Relaxed point defects in TlSnI3 (Pnma)

Each is one defect in a periodic cell, named by the atoms that it adds and removes. Nearby atoms may have rearranged, and its site needn't be the most stable one. Unless it was free, the lattice is the bulk crystal's, which may come from another functional.

In in place of one Sn atom (I36InSn11Tl12, charge +1), relaxed in r2SCAN+rVV10:
60
Lattice="10.0009 0 0 0 13.7379 0 0 0 17.0426" pbc="T T T"
I 1.633 3.267 0.384
I 1.614 12.738 0.402
I 1.532 8.012 0.467
Sn 6.802 3.454 0.874
Sn 6.804 8.014 0.895
Sn 6.801 12.579 0.877
I 4.721 1.142 1.823
I 4.859 5.749 2.023
I 4.857 10.281 2.023
Tl 1.214 1.143 3.301
Tl 1.251 5.699 3.28
Tl 1.266 10.316 3.282
I 8.354 3.416 3.449
I 8.38 8.017 3.466
I 8.348 12.607 3.451
I 3.308 8.007 5.039
I 3.355 3.43 5.054
I 3.353 12.599 5.054
Tl 6.239 1.143 5.321
Tl 6.23 5.726 5.293
Tl 6.229 10.298 5.296
I 9.86 1.143 6.498
I 9.846 5.714 6.506
I 9.85 10.305 6.502
Sn 1.786 3.429 7.667
Sn 1.767 8.009 7.662
Sn 1.785 12.596 7.664
I 6.56 3.427 8.004
I 6.559 8.013 8.03
I 6.557 12.594 8.007
I 3.451 1.144 9.025
I 3.449 5.724 9.02
I 3.45 10.302 9.012
Sn 8.218 1.145 9.388
Sn 8.207 5.716 9.396
Sn 8.208 10.311 9.394
I 0.126 8.016 10.549
I 0.158 3.414 10.573
I 0.157 12.612 10.568
Tl 3.795 3.44 11.717
Tl 3.765 8.012 11.724
Tl 3.765 12.57 11.714
I 6.643 1.144 11.974
I 6.626 5.699 12.024
I 6.639 10.336 12.022
I 1.654 5.729 13.566
I 1.644 10.287 13.577
I 1.732 1.136 13.708
Tl 8.761 3.433 13.787
Tl 8.778 8.015 13.787
Tl 8.767 12.6 13.784
I 5.128 8.011 15.026
I 5.036 3.232 15.097
I 5.033 12.79 15.105
In 3.201 1.126 16.199
Sn 3.207 5.75 16.15
Sn 3.204 10.258 16.159
I 8.394 1.148 16.522
I 8.46 5.67 16.539
I 8.442 10.367 16.525
